Relaxed surfaces of FeNiSi2 (P21)

Miller indices refer to the conventional cell with roughly a = 4.4 Å, b = 4.4 Å, c = 4.4 Å, beta = 90.5°. A slab's termination, or an adsorbate's site, needn't be the most stable one. Unless it was free, the lattice is the bulk crystal's, which may come from another functional.

A (100) slab (12 Fe, 12 Ni and 24 Si atoms), relaxed in r2SCAN:
48
Lattice="4.433 0 0 0 8.8179 0 0 0 26.0896" pbc="T T F"
Si 1.554 3.885 7.143
Si 1.554 8.294 7.143
Ni 0.695 1.668 7.211
Ni 0.695 6.077 7.211
Si 2.927 1.708 7.741
Si 2.927 6.117 7.741
Fe 3.803 3.866 7.98
Fe 3.803 8.275 7.98
Fe 1.644 0.468 9.299
Si 0.767 2.631 9.294
Fe 1.644 4.877 9.299
Si 0.767 7.04 9.294
Si 3.81 0.394 10.107
Si 3.81 4.803 10.107
Ni 2.905 2.641 10.2
Ni 2.905 7.05 10.2
Ni 0.703 1.774 11.464
Si 1.605 4.042 11.528
Ni 0.703 6.183 11.464
Si 1.605 8.451 11.528
Si 2.994 1.788 12.369
Fe 3.862 3.935 12.392
Si 2.994 6.197 12.369
Fe 3.862 8.344 12.392
Fe 1.646 0.541 13.697
Si 0.778 2.688 13.72
Fe 1.646 4.95 13.697
Si 0.778 7.097 13.72
Si 3.822 0.435 14.562
Ni 2.919 2.702 14.626
Si 3.822 4.843 14.562
Ni 2.919 7.111 14.626
Ni 0.688 1.836 15.889
Ni 0.688 6.245 15.889
Si 1.594 4.082 15.983
Si 1.594 8.491 15.983
Si 2.984 1.846 16.796
Fe 3.861 4.008 16.791
Si 2.984 6.255 16.796
Fe 3.861 8.417 16.791
Fe 1.586 0.611 18.11
Fe 1.586 5.019 18.11
Si 0.71 2.769 18.349
Si 0.71 7.178 18.349
Si 3.77 0.591 18.946
Ni 2.911 2.809 18.879
Si 3.77 5 18.946
Ni 2.911 7.218 18.879

A (010) slab (12 Fe, 12 Ni and 24 Si atoms), relaxed in r2SCAN with the first 16 atoms held:
48
Lattice="6.2079 0 0 0.0069 6.2556 0 0 0 26.1482" pbc="T T F"
Ni 2.346 0.133 11.503
Ni 5.453 3.26 11.503
Si 1.4 2.36 11.575
Si 4.507 5.488 11.575
Fe 6.11 0.827 12.429
Si 3.903 1.787 12.391
Fe 3.009 3.955 12.429
Si 0.803 4.915 12.391
Ni 0.761 2.995 13.72
Ni 3.869 6.123 13.72
Si 1.708 0.768 13.792
Si 4.815 3.896 13.792
Si 5.412 1.341 14.607
Fe 3.206 2.301 14.645
Si 2.312 4.469 14.607
Fe 0.105 5.429 14.645
Si 1.436 2.274 7.128
Si 4.544 5.401 7.128
Ni 2.388 0.111 7.231
Ni 5.496 3.238 7.231
Si 3.873 1.745 7.783
Si 0.773 4.873 7.783
Fe 6.072 0.775 7.988
Fe 2.972 3.903 7.988
Si 1.71 0.767 9.333
Ni 0.781 2.997 9.311
Si 4.817 3.895 9.333
Ni 3.888 6.125 9.311
Si 5.42 1.353 10.159
Fe 3.205 2.312 10.21
Si 2.32 4.48 10.159
Fe 0.104 5.44 10.21
Ni 2.348 0.122 15.934
Ni 5.456 3.249 15.934
Si 1.404 2.329 16.048
Si 4.511 5.456 16.048
Si 3.934 1.749 16.792
Si 0.833 4.876 16.792
Fe 6.11 0.777 16.879
Fe 3.01 3.905 16.879
Ni 0.741 3.039 18.162
Ni 3.849 6.167 18.162
Si 1.657 0.784 18.413
Si 4.764 3.912 18.413
Si 5.369 1.451 19.078
Fe 3.175 2.394 19.065
Si 2.268 4.579 19.078
Fe 0.075 5.522 19.065

A (10-1) slab (8 Fe, 8 Ni and 16 Si atoms), relaxed in r2SCAN:
32
Lattice="4.433 0 0 0 6.2079 0 0 0 26.2057" pbc="T T F"
Si 3.81 0.662 7.027
Fe 1.618 0.104 7.602
Si 2.95 4.454 7.622
Ni 0.646 3.922 8.316
Ni 2.917 2.322 8.467
Si 0.75 1.766 9.065
Fe 3.849 6.107 9.241
Si 1.599 5.417 9.775
Si 3.79 3.89 10.182
Si 2.978 1.403 10.746
Fe 1.629 3.203 10.716
Ni 0.691 0.776 11.392
Ni 2.923 5.458 11.683
Si 0.771 4.825 12.298
Fe 3.845 3.012 12.357
Si 1.591 2.319 12.878
Si 3.807 0.809 13.328
Fe 1.629 0.116 13.849
Si 2.988 4.511 13.907
Ni 0.707 3.878 14.522
Ni 2.907 2.352 14.813
Si 0.761 1.725 15.46
Fe 3.846 6.133 15.49
Si 1.573 5.446 16.023
Si 3.816 3.919 16.43
Fe 1.633 3.229 16.965
Si 2.967 1.362 17.14
Ni 0.701 0.806 17.739
Ni 2.863 5.414 17.889
Fe 3.835 3.023 18.604
Si 0.734 4.881 18.584
Si 1.595 2.466 19.179

A (001) slab (12 Fe, 12 Ni and 24 Si atoms), relaxed in r2SCAN with the first 16 atoms held:
48
Lattice="4.433 0 0 0 8.8083 0 0 0 26.1255" pbc="T T F"
Fe 1.618 0.589 11.479
Fe 1.618 4.993 11.479
Si 3.797 1.445 11.612
Si 3.797 5.849 11.612
Si 1.58 2.824 12.37
Si 1.58 7.228 12.37
Fe 3.835 3.68 12.503
Fe 3.835 8.084 12.503
Si 0.765 0.589 13.744
Si 0.765 4.993 13.744
Ni 2.909 1.49 13.751
Ni 2.909 5.894 13.751
Ni 0.693 2.745 14.64
Si 2.982 3.646 14.647
Ni 0.693 7.149 14.64
Si 2.982 8.05 14.647
Si 3.83 1.504 7.102
Si 3.83 5.908 7.102
Fe 1.659 0.544 7.151
Fe 1.659 4.948 7.151
Si 1.571 2.755 7.804
Si 1.571 7.159 7.804
Fe 3.825 3.728 8.035
Fe 3.825 8.132 8.035
Si 0.74 0.642 9.326
Si 0.74 5.046 9.326
Ni 2.915 1.551 9.355
Ni 2.915 5.955 9.355
Ni 0.68 2.786 10.224
Si 2.964 3.694 10.2
Ni 0.68 7.19 10.224
Si 2.964 8.098 10.2
Fe 1.627 0.533 15.934
Fe 1.627 4.937 15.934
Si 3.797 1.448 16.071
Si 3.797 5.852 16.071
Si 1.583 2.78 16.828
Si 1.583 7.184 16.828
Fe 3.825 3.691 16.879
Fe 3.825 8.095 16.879
Ni 2.85 1.405 18.211
Ni 2.85 5.809 18.211
Si 0.683 0.49 18.446
Si 0.683 4.894 18.446
Ni 0.643 2.683 18.952
Ni 0.643 7.087 18.952
Si 2.862 3.557 19.077
Si 2.862 7.961 19.077
